Relaxed structures: Fm-3m Cu(110) on P42/mnm TiO2(100)

3 cells of Cu(110) on 2 of TiO2(100), with [1-1-2] along [010]; the film is strained by +4.9% and −4.3% in the plane and +0.3% along its normal. The learned potential PET-MAD placed the film on the substrate, for up to three pairs of terminations. DFT then relaxed up to 6 Å on each side of the interface, with the rest of the substrate held and the rest of the film rigid, and the same atoms of each slab alone.

The interface (Cu30O32Ti16), relaxed in r2SCAN+rVV10:
78
Lattice="0 4.5875 0 -5.9148 0 0 0 0 44.8" pbc="T T F"
O -2.959 1.715 6.949
O -0.002 1.715 6.949
Ti -4.44 2.211 7.924
Ti -1.482 2.211 7.924
O -5.912 3.413 8.706
O -2.955 3.413 8.706
O -4.435 1.005 9.292
O -1.478 1.005 9.292
Ti -2.967 4.555 10.166
Ti -0.01 4.555 10.166
O -4.437 3.74 11.06
O -1.479 3.74 11.06
O -2.957 1.45 11.574
O 0.001 1.45 11.574
Ti -4.436 2.294 12.479
Ti -1.479 2.294 12.479
O -2.957 3.192 13.377
O 0 3.192 13.377
O -4.436 0.898 13.875
O -1.479 0.898 13.875
Ti -2.957 0 14.773
Ti 0 0 14.773
O -4.436 3.689 15.671
O -1.479 3.689 15.671
O -2.957 1.396 16.169
O 0 1.396 16.169
Ti -4.436 2.294 17.067
Ti -1.479 2.294 17.067
O -2.957 3.192 17.965
O 0 3.192 17.965
O -4.436 0.898 18.462
O -1.479 0.898 18.462
Ti -2.957 0 19.36
Ti 0 0 19.36
O -4.438 3.707 20.275
O -1.478 3.705 20.282
O -2.95 1.399 20.808
O -0.009 1.405 20.8
Ti -4.44 2.285 21.64
Ti -1.475 2.301 21.645
O -5.908 3.304 22.575
O -2.967 3.304 22.558
O -4.445 1.096 23.149
O -1.471 1.106 23.192
Ti -2.951 4.572 23.844
Ti -0.008 4.54 23.906
O -1.5 3.919 24.914
O -4.422 4.04 24.962
Cu -4.075 0.163 26.737
Cu -1.991 3.242 26.686
Cu -0.07 1.72 26.847
Cu -2.067 0.95 27.924
Cu -3.99 2.463 27.939
Cu -0.083 4.005 28.003
Cu -4.015 0.176 29.197
Cu -0.074 1.709 29.245
Cu -2.052 3.239 29.183
Cu -2.05 0.942 30.466
Cu -4.015 2.474 30.473
Cu -0.077 4.001 30.48
Cu -4.018 0.181 31.705
Cu -0.077 1.706 31.718
Cu -2.05 3.236 31.702
Cu -2.049 0.944 32.979
Cu -4.02 2.473 32.979
Cu -0.077 4.002 32.979
Cu -4.019 0.178 34.219
Cu -0.076 1.707 34.219
Cu -2.047 3.236 34.219
Cu -2.048 0.943 35.458
Cu -4.019 2.472 35.458
Cu -0.076 4.001 35.458
Cu -4.018 0.173 36.749
Cu -0.075 1.702 36.749
Cu -2.047 3.231 36.749
Cu -2.047 0.937 37.888
Cu -4.019 2.466 37.888
Cu -0.076 3.995 37.888

The strained slab of Fm-3m Cu(110) alone (Cu30), relaxed in r2SCAN+rVV10:
30
Lattice="0 4.5875 0 -5.9148 0 0 0 0 25.6" pbc="T T F"
Cu -4.02 0.16 7.23
Cu -0.075 1.691 7.23
Cu -2.047 3.221 7.229
Cu -2.049 0.928 8.364
Cu -4.019 2.457 8.366
Cu -0.077 3.986 8.367
Cu -4.023 0.168 9.676
Cu -0.08 1.697 9.676
Cu -2.051 3.226 9.676
Cu -2.053 0.935 10.909
Cu -4.025 2.464 10.91
Cu -0.081 3.994 10.91
Cu -4.027 0.174 12.168
Cu -0.084 1.703 12.168
Cu -2.055 3.232 12.168
Cu -2.057 0.941 13.427
Cu -4.029 2.471 13.427
Cu -0.086 4 13.427
Cu -4.028 0.175 14.667
Cu -0.085 1.704 14.667
Cu -2.056 3.234 14.667
Cu -2.057 0.94 15.906
Cu -4.028 2.47 15.906
Cu -0.085 3.999 15.906
Cu -4.027 0.17 17.197
Cu -0.084 1.699 17.197
Cu -2.055 3.228 17.197
Cu -2.056 0.934 18.336
Cu -4.028 2.463 18.336
Cu -0.085 3.993 18.336
